Relaxed surfaces of CsPrPdO3 (C2/m)

Miller indices refer to the conventional cell with roughly a = 13.6 Å, b = 4.0 Å, c = 8.3 Å, beta = 104.4°. A slab's termination, or an adsorbate's site, needn't be the most stable one. Unless it was free, the lattice is the bulk crystal's, which may come from another functional.

A (001) slab (2 Cs, 6 O, 2 Pd and 2 Pr atoms), relaxed in r2SCAN:
12
Lattice="3.9866 0 0 -1.9933 6.7505 0 0 0 23.3198" pbc="T T F"
Cs 0 3.779 8.357
O 0 6.248 9.728
Pd 1.993 1.506 10.03
O 0 1.495 10.282
O 1.993 3.53 10.587
Pr 1.993 5.905 11.065
Pr 0 2.844 12.255
O 0 5.219 12.732
O 0 0.504 13.038
Pd 1.993 0.492 13.289
O 1.993 2.501 13.592
Cs 1.993 4.97 14.963

A (001) slab with H added as an adsorbate (4 Cs, 1 H, 12 O, 4 Pd and 4 Pr atoms, net moment 0.3 μB), relaxed in r2SCAN with the first 12 atoms held:
25
Lattice="1.9933 6.7505 0 -7.9732 0 0 0 0 23.3198" pbc="T T F"
Cs -3.987 3.779 7.107
Cs 0 3.779 7.107
O -3.987 6.248 8.478
O 0 6.248 8.478
Pd -5.98 1.506 8.78
Pd -1.993 1.506 8.78
O -3.987 1.495 9.032
O 0 1.495 9.032
O -5.98 3.53 9.337
O -1.993 3.53 9.337
Pr -5.98 5.905 9.815
Pr -1.993 5.905 9.815
Pr -3.919 2.844 10.949
Pr -0.069 2.861 10.943
O -3.997 5.194 11.44
O 0.011 5.205 11.461
O -3.985 0.537 11.803
O 0.002 0.568 11.801
Pd -5.975 0.445 11.991
Pd -1.995 0.505 11.996
O -1.997 2.559 12.311
O -5.973 2.564 12.514
H -5.978 2.306 13.44
Cs -1.983 4.991 13.708
Cs -6.01 5.288 13.754

A (001) slab with H added as an adsorbate (4 Cs, 1 H, 12 O, 4 Pd and 4 Pr atoms, net moment 0.3 μB), relaxed in r2SCAN with the first 12 atoms held:
25
Lattice="1.9933 6.7505 0 -7.9732 0 0 0 0 23.3198" pbc="T T F"
Cs -3.987 3.779 7.107
Cs 0 3.779 7.107
O -3.987 6.248 8.478
O 0 6.248 8.478
Pd -5.98 1.506 8.78
Pd -1.993 1.506 8.78
O -3.987 1.495 9.032
O 0 1.495 9.032
O -5.98 3.53 9.337
O -1.993 3.53 9.337
Pr -5.98 5.905 9.815
Pr -1.993 5.905 9.815
Pr -0.001 2.934 10.922
Pr -3.992 2.837 10.983
O 0.076 5.234 11.441
O -4.075 5.217 11.465
O -3.993 0.488 11.777
Pd -5.997 0.51 12.003
Pd -1.989 0.538 12
O -6.017 2.525 12.33
O -1.963 2.566 12.336
O -0.006 0.63 12.509
H 0.003 1.375 13.132
Cs -1.997 5.045 13.677
Cs -5.965 4.786 13.812

A (001) slab with H added as an adsorbate (4 Cs, 1 H, 12 O, 4 Pd and 4 Pr atoms, net moment 1 μB), relaxed in HSE06+D4 with the first 12 atoms held:
25
Lattice="1.9933 6.7505 0 -7.9732 0 0 0 0 23.3198" pbc="T T F"
Cs -3.987 3.779 7.107
Cs 0 3.779 7.107
O -3.987 6.248 8.478
O 0 6.248 8.478
Pd -5.98 1.506 8.78
Pd -1.993 1.506 8.78
O -3.987 1.495 9.032
O 0 1.495 9.032
O -5.98 3.53 9.337
O -1.993 3.53 9.337
Pr -5.98 5.905 9.815
Pr -1.993 5.905 9.815
Pr -0.049 2.881 10.945
Pr -3.949 2.844 10.958
O -3.976 5.126 11.33
O 0 5.258 11.417
O -3.952 0.523 11.805
O -0.027 0.605 11.766
Pd -1.993 0.526 11.926
Pd -5.974 0.451 11.964
O -1.991 2.528 12.264
O -5.997 2.867 12.508
H -6.017 2.275 13.269
Cs -2.007 4.988 13.609
Cs -5.992 5.381 13.744

A (001) slab (4 Cs, 12 O, 4 Pd and 4 Pr atoms), relaxed in HSE06+D4 with the first 12 atoms held:
24
Lattice="1.9933 6.7505 0 -7.9732 0 0 0 0 23.3198" pbc="T T F"
Cs -3.987 3.779 7.107
Cs 0 3.779 7.107
O -3.987 6.248 8.478
O 0 6.248 8.478
Pd -5.98 1.506 8.78
Pd -1.993 1.506 8.78
O -3.987 1.495 9.032
O 0 1.495 9.032
O -5.98 3.53 9.337
O -1.993 3.53 9.337
Pr -5.98 5.905 9.815
Pr -1.993 5.905 9.815
Pr -3.987 2.843 10.98
Pr 0 2.843 10.98
O -3.986 5.227 11.452
O 0 5.227 11.452
O -3.987 0.506 11.777
O 0 0.506 11.777
Pd -5.98 0.493 11.988
Pd -1.993 0.493 11.988
O -5.98 2.488 12.288
O -1.994 2.488 12.288
Cs -5.98 4.943 13.65
Cs -1.993 4.943 13.65

A (001) slab with OH added as an adsorbate (4 Cs, 1 H, 13 O, 4 Pd and 4 Pr atoms, net moment 1 μB), relaxed in r2SCAN with the first 12 atoms held:
26
Lattice="1.9933 6.7505 0 -7.9732 0 0 0 0 23.3198" pbc="T T F"
Cs -3.987 3.779 7.107
Cs 0 3.779 7.107
O -3.987 6.248 8.478
O 0 6.248 8.478
Pd -5.98 1.506 8.78
Pd -1.993 1.506 8.78
O -3.987 1.495 9.032
O 0 1.495 9.032
O -5.98 3.53 9.337
O -1.993 3.53 9.337
Pr -5.98 5.905 9.815
Pr -1.993 5.905 9.815
Pr -3.978 2.864 11.014
Pr -0.007 2.87 11.009
O 0.001 5.231 11.433
O -3.987 5.236 11.458
O -3.987 0.528 11.76
O 0.004 0.526 11.765
Pd -1.993 0.492 12.011
Pd -5.978 0.478 12.102
O -5.978 2.487 12.35
O -1.993 2.497 12.319
Cs -6.023 5.002 13.848
Cs -1.945 4.961 13.85
O -5.961 0.214 14.28
H -5.944 1.164 14.447

A (001) slab with OH added as an adsorbate (4 Cs, 1 H, 13 O, 4 Pd and 4 Pr atoms, net moment 0.6 μB), relaxed in r2SCAN with the first 12 atoms held:
26
Lattice="1.9933 6.7505 0 -7.9732 0 0 0 0 23.3198" pbc="T T F"
Cs -3.987 3.779 7.107
Cs 0 3.779 7.107
O -3.987 6.248 8.478
O 0 6.248 8.478
Pd -5.98 1.506 8.78
Pd -1.993 1.506 8.78
O -3.987 1.495 9.032
O 0 1.495 9.032
O -5.98 3.53 9.337
O -1.993 3.53 9.337
Pr -5.98 5.905 9.815
Pr -1.993 5.905 9.815
Pr -3.986 2.892 11.035
Pr 0 2.889 11.041
O 0 5.243 11.388
O -3.986 5.252 11.359
O -3.987 0.508 11.815
O 0 0.508 11.815
Pd -5.979 0.486 11.955
Pd -1.994 0.484 11.962
O -5.977 2.468 12.293
O -1.995 2.469 12.286
Cs -2.005 4.927 14.068
Cs -5.971 4.958 14.067
O -0.004 5.223 15.857
H 0 5.401 16.801

A (001) slab with OH added as an adsorbate (4 Cs, 1 H, 13 O, 4 Pd and 4 Pr atoms, net moment 1 μB), relaxed in r2SCAN with the first 12 atoms held:
26
Lattice="1.9933 6.7505 0 -7.9732 0 0 0 0 23.3198" pbc="T T F"
Cs -3.987 3.779 7.107
Cs 0 3.779 7.107
O -3.987 6.248 8.478
O 0 6.248 8.478
Pd -5.98 1.506 8.78
Pd -1.993 1.506 8.78
O -3.987 1.495 9.032
O 0 1.495 9.032
O -5.98 3.53 9.337
O -1.993 3.53 9.337
Pr -5.98 5.905 9.815
Pr -1.993 5.905 9.815
Pr -3.978 2.892 10.972
Pr -0.005 2.919 11.273
O -3.997 5.241 11.405
O 0.008 5.274 11.366
O -3.992 0.477 11.777
O -0.007 0.486 11.854
Pd -5.974 0.483 11.955
Pd -2.014 0.478 11.968
O -5.87 2.439 12.261
O -2.109 2.434 12.324
H -0.718 2.575 13.923
O -0.072 3.289 13.911
Cs -5.952 4.892 13.932
Cs -2.107 5.104 13.934

A (001) slab with OH added as an adsorbate (4 Cs, 1 H, 13 O, 4 Pd and 4 Pr atoms, net moment 1 μB), relaxed in HSE06+D4 with the first 12 atoms held:
26
Lattice="1.9933 6.7505 0 -7.9732 0 0 0 0 23.3198" pbc="T T F"
Cs -3.987 3.779 7.107
Cs 0 3.779 7.107
O -3.987 6.248 8.478
O 0 6.248 8.478
Pd -5.98 1.506 8.78
Pd -1.993 1.506 8.78
O -3.987 1.495 9.032
O 0 1.495 9.032
O -5.98 3.53 9.337
O -1.993 3.53 9.337
Pr -5.98 5.905 9.815
Pr -1.993 5.905 9.815
Pr -3.973 2.863 10.989
Pr -0.013 2.868 10.983
O -3.988 5.25 11.431
O 0.001 5.24 11.411
O -3.994 0.531 11.749
O 0.009 0.529 11.751
Pd -1.993 0.493 11.967
Pd -5.979 0.478 12.056
O -5.978 2.464 12.296
O -1.994 2.482 12.266
Cs -1.954 4.947 13.79
Cs -6.021 4.987 13.785
O -5.971 0.19 14.203
H -5.953 1.133 14.389

A (001) slab (4 Cs, 12 O, 4 Pd and 4 Pr atoms), relaxed in r2SCAN:
24
Lattice="3.9866 0 0 -1.9933 6.7505 0 0 0 31.2584" pbc="T T F"
Cs 0 3.778 8.365
O 0 6.244 9.711
Pd 1.993 1.492 10.038
O 0 1.496 10.288
O 1.993 3.515 10.621
Pr 1.993 5.903 11.081
Pr 0 2.861 12.245
O 0 5.22 12.655
O 0 0.539 13.059
Pd 1.993 0.455 13.267
O 1.993 2.454 13.655
Cs 1.993 4.97 15.128
Cs 0 1.78 16.13
O 0 4.296 17.603
Pd 0 6.296 17.991
O 1.993 6.211 18.2
O 1.993 1.531 18.604
Pr 1.993 3.89 19.013
Pr 0 0.848 20.178
O 0 3.235 20.638
O 1.993 5.254 20.97
Pd 0 5.259 21.221
O 1.993 0.507 21.547
Cs 1.993 2.972 22.893

A (001) slab with CO added as an adsorbate (1 C, 8 Cs, 25 O, 8 Pd and 8 Pr atoms), relaxed in r2SCAN with the first 24 atoms held:
50
Lattice="1.9933 6.7505 0 -7.9732 0 0 0 0 31.2584" pbc="T T F"
Cs -3.987 3.778 7.115
Cs 0 3.778 7.115
O -3.987 6.244 8.461
O 0 6.244 8.461
Pd -5.98 1.492 8.788
Pd -1.993 1.492 8.788
O -3.987 1.496 9.038
O 0 1.496 9.038
O -5.98 3.515 9.371
O -1.993 3.515 9.371
Pr -5.98 5.903 9.831
Pr -1.993 5.903 9.831
Pr -3.987 2.861 10.995
Pr 0 2.861 10.995
O -3.987 5.22 11.405
O 0 5.22 11.405
O -3.987 0.539 11.809
O 0 0.539 11.809
Pd -5.98 0.455 12.017
Pd -1.993 0.455 12.017
O -5.98 2.454 12.405
O -1.993 2.454 12.405
Cs -5.98 4.97 13.878
Cs -1.993 4.97 13.878
Cs -3.985 1.776 14.888
Cs 0.001 1.776 14.884
O -3.983 4.295 16.348
O 0.001 4.293 16.348
Pd -3.982 6.291 16.751
Pd 0 6.289 16.751
O -5.977 6.217 16.952
O -1.991 6.214 16.974
O -5.972 1.522 17.382
O -1.996 1.519 17.383
Pr -5.976 3.889 17.763
Pr -1.992 3.886 17.77
Pr 0.002 0.852 18.935
Pr -3.983 0.845 18.952
O -3.982 3.232 19.371
O -0.001 3.237 19.368
O -5.979 5.256 19.715
O -1.991 5.252 19.727
Pd -3.987 5.247 19.964
Pd 0.004 5.247 19.967
O -5.991 0.483 20.332
O -1.976 0.486 20.342
Cs -5.972 2.983 21.678
Cs -2.003 3.017 21.677
C -0.055 0.375 22.493
O -6.051 6.068 22.903

A (001) slab with CO added as an adsorbate (1 C, 8 Cs, 25 O, 8 Pd and 8 Pr atoms), relaxed in r2SCAN with the first 24 atoms held:
50
Lattice="1.9933 6.7505 0 -7.9732 0 0 0 0 31.2584" pbc="T T F"
Cs -3.987 3.778 7.115
Cs 0 3.778 7.115
O -3.987 6.244 8.461
O 0 6.244 8.461
Pd -5.98 1.492 8.788
Pd -1.993 1.492 8.788
O -3.987 1.496 9.038
O 0 1.496 9.038
O -5.98 3.515 9.371
O -1.993 3.515 9.371
Pr -5.98 5.903 9.831
Pr -1.993 5.903 9.831
Pr -3.987 2.861 10.995
Pr 0 2.861 10.995
O -3.987 5.22 11.405
O 0 5.22 11.405
O -3.987 0.539 11.809
O 0 0.539 11.809
Pd -5.98 0.455 12.017
Pd -1.993 0.455 12.017
O -5.98 2.454 12.405
O -1.993 2.454 12.405
Cs -5.98 4.97 13.878
Cs -1.993 4.97 13.878
Cs -3.994 1.779 14.882
Cs -0.007 1.779 14.878
O -3.996 4.297 16.351
O -0.012 4.296 16.353
Pd -3.997 6.295 16.741
Pd -0.012 6.293 16.741
O -5.991 6.211 16.943
O -2.005 6.212 16.959
O -5.992 1.531 17.354
O -2.004 1.529 17.355
Pr -5.99 3.89 17.764
Pr -2.006 3.889 17.765
Pr -3.998 0.848 18.935
Pr -0.013 0.856 18.915
O -4 3.233 19.378
O -0.011 3.239 19.379
O -5.993 5.272 19.717
O -2.006 5.252 19.725
Pd -4.002 5.252 19.97
Pd -0.011 5.257 19.973
O -5.996 0.494 20.295
O -2.003 0.504 20.302
Cs -5.989 2.95 21.664
Cs -2.009 2.99 21.662
C -6.041 6.202 22.711
O -0.052 0.552 22.981

A (001) slab with CO added as an adsorbate (1 C, 8 Cs, 25 O, 8 Pd and 8 Pr atoms), relaxed in r2SCAN with the first 24 atoms held:
50
Lattice="1.9933 6.7505 0 -7.9732 0 0 0 0 31.2584" pbc="T T F"
Cs -3.987 3.778 7.115
Cs 0 3.778 7.115
O -3.987 6.244 8.461
O 0 6.244 8.461
Pd -5.98 1.492 8.788
Pd -1.993 1.492 8.788
O -3.987 1.496 9.038
O 0 1.496 9.038
O -5.98 3.515 9.371
O -1.993 3.515 9.371
Pr -5.98 5.903 9.831
Pr -1.993 5.903 9.831
Pr -3.987 2.861 10.995
Pr 0 2.861 10.995
O -3.987 5.22 11.405
O 0 5.22 11.405
O -3.987 0.539 11.809
O 0 0.539 11.809
Pd -5.98 0.455 12.017
Pd -1.993 0.455 12.017
O -5.98 2.454 12.405
O -1.993 2.454 12.405
Cs -5.98 4.97 13.878
Cs -1.993 4.97 13.878
Cs -3.989 1.781 14.874
Cs 0.002 1.782 14.886
O -3.992 4.296 16.356
O 0.006 4.291 16.375
Pd -3.991 6.294 16.739
Pd 0.005 6.292 16.747
O -1.993 6.197 16.923
O -5.98 6.209 16.973
O -5.986 1.535 17.347
O -1.988 1.534 17.333
Pr -5.974 3.89 17.786
Pr -2.002 3.884 17.765
Pr -3.99 0.849 18.898
Pr 0.008 0.856 18.937
O -3.988 3.23 19.365
O 0.015 3.247 19.432
O -5.977 5.272 19.739
O -1.983 5.259 19.707
Pd -3.977 5.247 19.966
Pd 0.004 5.253 20.094
O -2.006 0.529 20.237
O -5.967 0.49 20.282
Cs -5.923 2.869 21.701
Cs -2.027 2.914 21.726
C 0.086 5.371 22.371
O 0.575 6.263 22.911
